Relaxed crystal structures

La3TaV2O9 (P21/c), relaxed in r2SCAN+U:
{"group": "P2_1/c", "cell": {"a": 16.874, "b": 5.752, "c": 9.76, "beta": 124.93}, "sites": [["Ta", "2a", 0, 0, 0], ["Ta", "2d", 0.5, 0, 0.5], ["V", "4e", 0.1634, 0.002, 0.4991], ["V", "4e", 0.3364, -0.0039, 0.0061], ["La", "4e", 0.247, 0.0591, 0.2567], ["La", "4e", 0.5954, 0.0381, 0.2631], ["La", "4e", 0.8985, 0.0478, 0.2313], ["O", "4e", 0.2755, 0.4737, 0.2523], ["O", "4e", 0.6092, 0.4718, 0.2389], ["O", "4e", 0.9522, 0.4747, 0.2609], ["O", "4e", 0.0808, 0.2818, 0.0514], ["O", "4e", 0.4189, 0.3028, 0.0419], ["O", "4e", 0.7481, 0.3023, 0.0431], ["O", "4e", 0.2217, 0.2954, 0.4612], ["O", "4e", 0.5465, 0.2837, 0.4492], ["O", "4e", 0.8896, 0.304, 0.4531]]}

Ta2V4O9 (P-1), relaxed in r2SCAN+U:
{"group": "P-1", "cell": {"a": 15.464, "b": 5.153, "c": 5.669, "alpha": 63.57, "beta": 117.01, "gamma": 119.69}, "sites": [["Ta", "2i", 0.8783, 0.8479, 0.9555], ["Ta", "2i", 0.5637, 0.869, 0.9515], ["V", "2i", 0.2168, 0.8341, 0.9737], ["V", "2i", 0.9504, 0.6629, 0.5353], ["V", "2i", 0.2786, 0.6411, 0.5411], ["V", "2i", 0.6137, 0.6629, 0.529], ["O", "2i", 0.0208, 0.7708, 0.2303], ["O", "2i", 0.3592, 0.7546, 0.2606], ["O", "2i", 0.6821, 0.7584, 0.2349], ["O", "2i", 0.916, 0.062, 0.2323], ["O", "2i", 0.2461, 0.0526, 0.2594], ["O", "2i", 0.5745, 0.0611, 0.2236], ["O", "2i", 0.8135, 0.4636, 0.2281], ["O", "2i", 0.146, 0.4172, 0.2492], ["O", "2i", 0.4815, 0.4348, 0.2358]]}
